Relaxed structures from a DFT study of the reaction H* + H* → H2(g) (recombinative desorption; both atoms leave one Si atom) with both atoms from the first of two neighbouring top atoms that aren't dimerised (SiH-H and SiH-H) on H-covered Si(001)-2×1, strained by +1.5% in its plane

They can include metastable forms and reference structures, such as a clean host or a free molecule. Learned potentials proposed many of the starting structures, and made any amorphous part.

A slab (H50Si112), relaxed in r2SCAN+rVV10 with the first 64 atoms held:
162
Lattice="15.6054 0 0 0 15.6054 0 0 0 27.5" pbc="T T F"
H 1.951 0.807 6
H 5.852 0.807 6
H 9.753 0.807 6
H 13.655 0.807 6
H 1.951 3.094 6
H 5.852 3.094 6
H 9.753 3.094 6
H 13.655 3.094 6
H 1.951 4.708 6
H 5.852 4.708 6
H 9.753 4.708 6
H 13.655 4.708 6
H 1.951 6.996 6
H 5.852 6.996 6
H 9.753 6.996 6
H 13.655 6.996 6
H 1.951 8.61 6
H 5.852 8.61 6
H 9.753 8.61 6
H 13.655 8.61 6
H 1.951 10.897 6
H 5.852 10.897 6
H 9.753 10.897 6
H 13.655 10.897 6
H 1.951 12.511 6
H 5.852 12.511 6
H 9.753 12.511 6
H 13.655 12.511 6
H 1.951 14.798 6
H 5.852 14.798 6
H 9.753 14.798 6
H 13.655 14.798 6
Si 1.951 1.951 6.955
Si 5.852 1.951 6.955
Si 9.753 1.951 6.955
Si 13.655 1.951 6.955
Si 1.951 5.852 6.955
Si 5.852 5.852 6.955
Si 9.753 5.852 6.955
Si 13.655 5.852 6.955
Si 1.951 9.753 6.955
Si 5.852 9.753 6.955
Si 9.753 9.753 6.955
Si 13.655 9.753 6.955
Si 1.951 13.655 6.955
Si 5.852 13.655 6.955
Si 9.753 13.655 6.955
Si 13.655 13.655 6.955
Si 0 1.951 8.3
Si 3.901 1.951 8.3
Si 7.803 1.951 8.3
Si 11.704 1.951 8.3
Si 0 5.852 8.3
Si 3.901 5.852 8.3
Si 7.803 5.852 8.3
Si 11.704 5.852 8.3
Si 0 9.753 8.3
Si 3.901 9.753 8.3
Si 7.803 9.753 8.3
Si 11.704 9.753 8.3
Si 0 13.655 8.3
Si 3.901 13.655 8.3
Si 7.803 13.655 8.3
Si 11.704 13.655 8.3
Si 3.935 0 9.643
Si 7.769 0 9.642
Si 11.738 0 9.642
Si 15.572 0 9.643
Si 3.929 3.897 9.633
Si 15.578 3.897 9.633
Si 3.933 7.803 9.64
Si 7.768 7.803 9.643
Si 11.739 7.803 9.644
Si 15.574 7.803 9.64
Si 3.929 11.708 9.633
Si 15.578 11.709 9.633
Si 7.781 3.906 9.652
Si 11.726 3.906 9.652
Si 7.781 11.7 9.652
Si 11.726 11.7 9.652
Si 1.951 0 10.896
Si 9.754 0 10.896
Si 1.951 3.899 10.893
Si 9.753 3.936 10.944
Si 1.951 7.802 10.895
Si 9.753 7.803 10.899
Si 1.951 11.707 10.893
Si 9.753 11.67 10.945
Si 5.853 0 11.075
Si 13.654 0 11.075
Si 5.844 3.887 11.052
Si 13.663 3.887 11.053
Si 5.848 7.803 11.07
Si 13.659 7.803 11.07
Si 5.843 11.719 11.052
Si 13.663 11.718 11.052
Si 1.95 1.95 12.192
Si 9.753 1.954 12.197
Si 1.95 5.849 12.189
Si 1.951 9.756 12.189
Si 1.951 13.655 12.192
Si 9.754 13.652 12.197
Si 9.753 5.91 12.264
Si 9.753 9.695 12.264
Si 5.835 5.826 12.43
Si 13.672 5.826 12.431
Si 5.835 9.78 12.431
Si 13.672 9.78 12.43
Si 5.851 1.95 12.463
Si 13.655 1.95 12.463
Si 5.851 13.655 12.463
Si 13.655 13.655 12.462
Si 7.922 1.95 13.684
Si 11.584 1.95 13.684
Si 0.119 1.951 13.68
Si 3.782 1.95 13.68
Si 0.118 5.848 13.673
Si 3.783 5.847 13.672
Si 7.867 5.845 13.689
Si 11.64 5.845 13.689
Si 0.118 9.757 13.672
Si 3.783 9.758 13.673
Si 7.866 9.761 13.689
Si 11.64 9.761 13.689
Si 0.12 13.654 13.68
Si 3.782 13.654 13.68
Si 7.922 13.656 13.684
Si 11.585 13.656 13.684
Si 0.743 0 14.877
Si 3.158 0 14.877
Si 8.545 0 14.883
Si 10.961 0 14.883
Si 0.743 3.902 14.877
Si 3.157 3.902 14.876
Si 8.542 3.901 14.882
Si 10.965 3.901 14.882
Si 0.743 7.802 14.863
Si 3.158 7.803 14.862
Si 0.743 11.703 14.875
Si 3.158 11.703 14.876
Si 8.541 11.705 14.883
Si 10.965 11.704 14.882
Si 7.685 7.803 15
Si 11.822 7.803 15
H 6.306 7.802 15.575
H 13.2 7.803 15.576
H 8.632 7.802 16.146
H 10.873 7.803 16.145
H 0.229 -0.001 16.279
H 3.672 0 16.279
H 8.031 0 16.285
H 11.475 0 16.285
H 0.227 3.904 16.278
H 3.673 3.904 16.278
H 8.039 3.892 16.289
H 11.468 3.891 16.289
H 0.243 7.802 16.27
H 3.658 7.803 16.269
H 0.227 11.7 16.277
H 3.673 11.701 16.278
H 8.039 11.715 16.289
H 11.468 11.714 16.288

A slab (H48Si112), relaxed in r2SCAN+rVV10 with the first 64 atoms held:
160
Lattice="15.6054 0 0 0 15.6054 0 0 0 27.5" pbc="T T F"
H 1.951 0.807 6
H 5.852 0.807 6
H 9.753 0.807 6
H 13.655 0.807 6
H 1.951 3.094 6
H 5.852 3.094 6
H 9.753 3.094 6
H 13.655 3.094 6
H 1.951 4.708 6
H 5.852 4.708 6
H 9.753 4.708 6
H 13.655 4.708 6
H 1.951 6.996 6
H 5.852 6.996 6
H 9.753 6.996 6
H 13.655 6.996 6
H 1.951 8.61 6
H 5.852 8.61 6
H 9.753 8.61 6
H 13.655 8.61 6
H 1.951 10.897 6
H 5.852 10.897 6
H 9.753 10.897 6
H 13.655 10.897 6
H 1.951 12.511 6
H 5.852 12.511 6
H 9.753 12.511 6
H 13.655 12.511 6
H 1.951 14.798 6
H 5.852 14.798 6
H 9.753 14.798 6
H 13.655 14.798 6
Si 1.951 1.951 6.955
Si 5.852 1.951 6.955
Si 9.753 1.951 6.955
Si 13.655 1.951 6.955
Si 1.951 5.852 6.955
Si 5.852 5.852 6.955
Si 9.753 5.852 6.955
Si 13.655 5.852 6.955
Si 1.951 9.753 6.955
Si 5.852 9.753 6.955
Si 9.753 9.753 6.955
Si 13.655 9.753 6.955
Si 1.951 13.655 6.955
Si 5.852 13.655 6.955
Si 9.753 13.655 6.955
Si 13.655 13.655 6.955
Si 0 1.951 8.3
Si 3.901 1.951 8.3
Si 7.803 1.951 8.3
Si 11.704 1.951 8.3
Si 0 5.852 8.3
Si 3.901 5.852 8.3
Si 7.803 5.852 8.3
Si 11.704 5.852 8.3
Si 0 9.753 8.3
Si 3.901 9.753 8.3
Si 7.803 9.753 8.3
Si 11.704 9.753 8.3
Si 0 13.655 8.3
Si 3.901 13.655 8.3
Si 7.803 13.655 8.3
Si 11.704 13.655 8.3
Si 3.934 0 9.642
Si 7.768 0 9.642
Si 11.735 0 9.643
Si 15.571 0 9.644
Si 3.936 3.901 9.641
Si 7.773 3.903 9.646
Si 11.731 3.903 9.645
Si 15.576 3.9 9.64
Si 3.935 7.803 9.64
Si 7.767 7.803 9.641
Si 11.738 7.803 9.638
Si 15.575 7.803 9.641
Si 3.936 11.704 9.642
Si 7.773 11.703 9.646
Si 11.731 11.703 9.645
Si 15.576 11.705 9.64
Si 1.95 0 10.896
Si 9.751 0 10.897
Si 1.952 3.9 10.895
Si 9.752 3.913 10.913
Si 1.952 7.803 10.896
Si 9.755 7.803 10.889
Si 1.952 11.705 10.895
Si 9.752 11.692 10.913
Si 5.851 0 11.074
Si 13.652 0 11.076
Si 5.852 3.901 11.074
Si 13.656 3.892 11.065
Si 5.85 7.803 11.073
Si 13.655 7.803 11.067
Si 5.852 11.704 11.074
Si 13.656 11.713 11.065
Si 1.95 1.95 12.193
Si 9.748 1.952 12.195
Si 1.954 5.851 12.191
Si 9.734 5.878 12.21
Si 9.734 9.727 12.21
Si 1.954 9.754 12.191
Si 1.95 13.655 12.193
Si 9.748 13.654 12.195
Si 13.669 5.844 12.446
Si 13.669 9.761 12.446
Si 5.852 1.95 12.463
Si 13.652 1.95 12.468
Si 5.859 5.852 12.46
Si 5.859 9.754 12.46
Si 5.852 13.655 12.463
Si 13.652 13.655 12.468
Si 11.578 1.948 13.683
Si 0.119 1.95 13.682
Si 3.782 1.951 13.68
Si 7.919 1.957 13.685
Si 0.124 5.849 13.679
Si 11.596 5.812 13.657
Si 3.787 5.852 13.677
Si 7.913 5.918 13.706
Si 7.913 9.688 13.706
Si 0.124 9.756 13.679
Si 3.787 9.754 13.677
Si 11.595 9.794 13.658
Si 7.918 13.649 13.685
Si 0.119 13.655 13.682
Si 3.782 13.655 13.68
Si 11.578 13.657 13.684
Si 0.743 0 14.879
Si 3.158 0 14.878
Si 8.538 0 14.88
Si 10.952 0 14.883
Si 0.746 3.9 14.879
Si 3.161 3.903 14.877
Si 8.519 3.927 14.867
Si 10.938 3.891 14.885
Si 0.744 7.803 14.874
Si 3.162 7.803 14.874
Si 11.281 7.803 14.873
Si 0.746 11.705 14.879
Si 3.161 11.703 14.877
Si 8.519 11.679 14.867
Si 10.937 11.715 14.885
Si 8.021 7.803 15.202
H 9.738 7.803 15.392
H 11.898 7.802 16.232
H 0.229 0 16.281
H 3.671 0 16.281
H 8.027 0 16.283
H 11.469 0 16.284
H 0.23 3.904 16.28
H 3.674 3.903 16.279
H 8.026 3.909 16.277
H 11.463 3.911 16.282
H 0.227 7.802 16.275
H 3.671 7.803 16.278
H 0.231 11.7 16.28
H 3.674 11.703 16.279
H 8.025 11.696 16.277
H 11.462 11.696 16.283
